Relaxed structures from a DFT study of HF adsorbed on bare Cu(110)

They can include metastable forms and reference structures, such as a clean host or a free molecule. Learned potentials proposed many of the starting structures, and made any amorphous part.

A slab (Cu72FH), relaxed in r2SCAN+rVV10 with the first 24 atoms held:
74
Lattice="10.07 0 0 0 10.6809 0 0 0 23" pbc="T T F"
Cu 1.259 1.78 5
Cu 3.776 1.78 5
Cu 6.294 1.78 5
Cu 8.811 1.78 5
Cu 1.259 5.34 5
Cu 3.776 5.34 5
Cu 6.294 5.34 5
Cu 8.811 5.34 5
Cu 1.259 8.901 5
Cu 3.776 8.901 5
Cu 6.294 8.901 5
Cu 8.811 8.901 5
Cu 0 0 6.259
Cu 2.518 0 6.259
Cu 5.035 0 6.259
Cu 7.553 0 6.259
Cu 0 3.56 6.259
Cu 2.518 3.56 6.259
Cu 5.035 3.56 6.259
Cu 7.553 3.56 6.259
Cu 0 7.121 6.259
Cu 2.518 7.121 6.259
Cu 5.035 7.121 6.259
Cu 7.553 7.121 6.259
Cu 1.26 1.78 7.508
Cu 3.777 1.78 7.51
Cu 6.293 1.781 7.506
Cu 8.812 1.78 7.508
Cu 1.259 5.342 7.508
Cu 3.776 5.343 7.509
Cu 6.295 5.344 7.508
Cu 8.81 5.343 7.506
Cu 1.258 8.902 7.511
Cu 3.777 8.902 7.509
Cu 6.296 8.899 7.51
Cu 8.81 8.901 7.512
Cu 0.002 0.002 8.759
Cu 2.517 0 8.761
Cu 5.037 0 8.76
Cu 7.552 0.003 8.752
Cu 0.002 3.562 8.757
Cu 2.519 3.559 8.757
Cu 5.035 3.564 8.756
Cu 7.552 3.561 8.756
Cu 2.518 7.123 8.759
Cu 5.035 7.122 8.76
Cu 7.554 7.122 8.782
Cu 10.069 7.122 8.758
Cu 1.257 1.777 10.066
Cu 3.776 1.78 10.064
Cu 6.291 1.786 10.057
Cu 8.815 1.788 10.058
Cu 1.264 5.335 10.058
Cu 3.776 5.337 10.061
Cu 6.295 5.341 10.063
Cu 8.813 5.338 10.057
Cu 1.259 8.905 10.068
Cu 3.777 8.905 10.065
Cu 6.297 8.9 10.066
Cu 8.811 8.901 10.069
Cu 2.514 0.002 11.202
Cu 5.04 0.004 11.199
Cu 7.557 0.018 11.189
Cu 0.002 3.563 11.198
Cu 2.518 3.558 11.199
Cu 5.035 3.561 11.197
Cu 7.553 3.562 11.196
Cu 0.022 7.11 11.184
Cu 2.522 7.119 11.197
Cu 5.026 7.118 11.192
Cu 7.549 7.096 11.234
Cu 10.057 10.678 11.209
H 8.346 8.884 12.747
F 8.074 8.142 13.271

A slab (Cu72FH), relaxed in r2SCAN+rVV10 with the first 24 atoms held:
74
Lattice="10.07 0 0 0 10.6809 0 0 0 23" pbc="T T F"
Cu 1.259 1.78 5
Cu 3.776 1.78 5
Cu 6.294 1.78 5
Cu 8.811 1.78 5
Cu 1.259 5.34 5
Cu 3.776 5.34 5
Cu 6.294 5.34 5
Cu 8.811 5.34 5
Cu 1.259 8.901 5
Cu 3.776 8.901 5
Cu 6.294 8.901 5
Cu 8.811 8.901 5
Cu 0 0 6.259
Cu 2.518 0 6.259
Cu 5.035 0 6.259
Cu 7.553 0 6.259
Cu 0 3.56 6.259
Cu 2.518 3.56 6.259
Cu 5.035 3.56 6.259
Cu 7.553 3.56 6.259
Cu 0 7.121 6.259
Cu 2.518 7.121 6.259
Cu 5.035 7.121 6.259
Cu 7.553 7.121 6.259
Cu 1.259 1.778 7.509
Cu 3.776 1.778 7.509
Cu 6.295 1.776 7.508
Cu 8.81 1.778 7.506
Cu 1.26 5.34 7.508
Cu 3.777 5.341 7.51
Cu 6.293 5.339 7.506
Cu 8.812 5.34 7.508
Cu 1.258 8.9 7.511
Cu 3.777 8.9 7.509
Cu 6.296 8.903 7.51
Cu 8.81 8.901 7.512
Cu 0.002 3.559 8.757
Cu 2.519 3.562 8.757
Cu 5.035 3.556 8.756
Cu 7.552 3.559 8.756
Cu 0.002 7.119 8.759
Cu 2.517 7.121 8.761
Cu 5.037 7.121 8.76
Cu 7.552 7.118 8.752
Cu 2.518 10.679 8.759
Cu 5.035 10.679 8.76
Cu 7.554 10.679 8.783
Cu 10.069 10.679 8.758
Cu 1.264 1.787 10.058
Cu 3.776 1.784 10.061
Cu 6.295 1.779 10.063
Cu 8.813 1.782 10.057
Cu 1.257 5.344 10.066
Cu 3.776 5.341 10.064
Cu 6.292 5.335 10.057
Cu 8.815 5.333 10.058
Cu 1.259 8.896 10.068
Cu 3.777 8.896 10.065
Cu 6.298 8.901 10.066
Cu 8.811 8.901 10.07
Cu 0.023 0.011 11.183
Cu 2.522 0.002 11.197
Cu 5.026 0.003 11.191
Cu 7.55 0.024 11.235
Cu 0.002 3.558 11.198
Cu 2.518 3.564 11.199
Cu 5.036 3.559 11.197
Cu 7.554 3.559 11.196
Cu 2.515 7.118 11.202
Cu 5.04 7.117 11.199
Cu 7.557 7.103 11.189
Cu 10.057 7.124 11.209
H 8.335 8.926 12.764
F 8.064 9.674 13.279

A slab (Cu72FH), relaxed in rev-vdW-DF2 with the first 24 atoms held:
74
Lattice="10.204 0 0 0 10.8229 0 0 0 23.3059" pbc="T T F"
Cu 1.276 1.804 5.066
Cu 3.826 1.804 5.066
Cu 6.378 1.804 5.066
Cu 8.928 1.804 5.066
Cu 1.276 5.411 5.066
Cu 3.826 5.411 5.066
Cu 6.378 5.411 5.066
Cu 8.928 5.411 5.066
Cu 1.276 9.019 5.066
Cu 3.826 9.019 5.066
Cu 6.378 9.019 5.066
Cu 8.928 9.019 5.066
Cu 0 0 6.342
Cu 2.551 0 6.342
Cu 5.102 0 6.342
Cu 7.653 0 6.342
Cu 0 3.607 6.342
Cu 2.551 3.607 6.342
Cu 5.102 3.607 6.342
Cu 7.653 3.607 6.342
Cu 0 7.216 6.342
Cu 2.551 7.216 6.342
Cu 5.102 7.216 6.342
Cu 7.653 7.216 6.342
Cu 1.276 1.802 7.611
Cu 3.828 1.801 7.61
Cu 6.377 1.802 7.608
Cu 8.929 1.802 7.61
Cu 1.276 5.412 7.611
Cu 3.826 5.41 7.608
Cu 6.378 5.411 7.609
Cu 8.93 5.411 7.609
Cu 1.276 9.019 7.611
Cu 3.828 9.021 7.611
Cu 6.377 9.019 7.613
Cu 8.928 9.019 7.612
Cu 0.001 3.609 8.871
Cu 2.551 3.604 8.871
Cu 5.101 3.607 8.87
Cu 7.655 3.607 8.871
Cu -0.001 7.215 8.875
Cu 2.553 7.216 8.874
Cu 5.101 7.213 8.867
Cu 7.654 7.213 8.872
Cu 0.001 10.821 8.873
Cu 2.551 10.821 8.874
Cu 5.104 10.822 8.889
Cu 7.652 10.822 8.872
Cu 1.276 1.807 10.194
Cu 3.827 1.804 10.195
Cu 6.379 1.807 10.189
Cu 8.933 1.809 10.191
Cu 1.275 5.412 10.195
Cu 3.825 5.407 10.19
Cu 6.38 5.405 10.19
Cu 8.927 5.414 10.197
Cu 1.276 9.016 10.197
Cu 3.83 9.019 10.198
Cu 6.378 9.019 10.202
Cu 8.929 9.015 10.199
Cu 0.004 0.001 11.346
Cu 2.545 0.002 11.344
Cu 7.671 0.011 11.335
Cu 0.001 3.61 11.348
Cu 2.551 3.608 11.347
Cu 5.102 3.607 11.346
Cu 7.655 3.606 11.347
Cu 2.555 7.212 11.348
Cu 5.106 7.201 11.34
Cu 5.099 0.019 11.368
Cu 7.641 7.217 11.356
Cu 10.201 7.213 11.351
H 6.023 8.97 12.918
F 5.792 9.659 13.541

A slab (Cu72FH), relaxed in vdW-DF2 with the first 24 atoms held:
74
Lattice="10.6168 0 0 0 11.2608 0 0 0 24.2489" pbc="T T F"
Cu 1.327 1.877 5.271
Cu 3.981 1.877 5.271
Cu 6.636 1.877 5.271
Cu 9.289 1.877 5.271
Cu 1.327 5.63 5.271
Cu 3.981 5.63 5.271
Cu 6.636 5.63 5.271
Cu 9.289 5.63 5.271
Cu 1.327 9.384 5.271
Cu 3.981 9.384 5.271
Cu 6.636 9.384 5.271
Cu 9.289 9.384 5.271
Cu 0 0 6.599
Cu 2.655 0 6.599
Cu 5.308 0 6.599
Cu 7.963 0 6.599
Cu 0 3.753 6.599
Cu 2.655 3.753 6.599
Cu 5.308 3.753 6.599
Cu 7.963 3.753 6.599
Cu 0 7.508 6.599
Cu 2.655 7.508 6.599
Cu 5.308 7.508 6.599
Cu 7.963 7.508 6.599
Cu 1.327 1.875 7.925
Cu 3.983 1.875 7.924
Cu 6.635 1.875 7.924
Cu 9.29 1.875 7.925
Cu 1.327 5.63 7.925
Cu 3.98 5.63 7.924
Cu 6.637 5.63 7.924
Cu 9.29 5.63 7.925
Cu 1.328 9.383 7.925
Cu 3.983 9.384 7.927
Cu 6.635 9.384 7.927
Cu 9.29 9.383 7.925
Cu 5.309 -0.001 9.238
Cu 0 3.755 9.221
Cu 2.653 3.751 9.22
Cu 5.309 3.753 9.22
Cu 7.964 3.751 9.22
Cu 0 7.507 9.223
Cu 2.655 7.507 9.223
Cu 5.309 7.503 9.215
Cu 7.962 7.507 9.223
Cu 0 11.259 9.221
Cu 2.655 11.259 9.221
Cu 7.962 11.259 9.221
Cu 1.324 1.881 10.623
Cu 3.98 1.879 10.623
Cu 6.638 1.879 10.623
Cu 9.293 1.881 10.624
Cu 1.329 5.634 10.628
Cu 3.98 5.625 10.622
Cu 6.637 5.625 10.622
Cu 9.289 5.634 10.628
Cu 1.328 9.379 10.627
Cu 3.985 9.386 10.63
Cu 6.632 9.386 10.629
Cu 9.289 9.379 10.627
Cu 0 -0.001 11.784
Cu 2.642 0.005 11.777
Cu 5.309 0.022 11.801
Cu 7.975 0.004 11.778
Cu 0 3.758 11.787
Cu 2.653 3.754 11.787
Cu 5.309 3.753 11.786
Cu 7.964 3.754 11.787
Cu 0 7.506 11.79
Cu 2.665 7.507 11.793
Cu 5.308 7.498 11.786
Cu 7.953 7.507 11.792
H 5.289 9.239 13.722
F 5.295 10.049 14.213
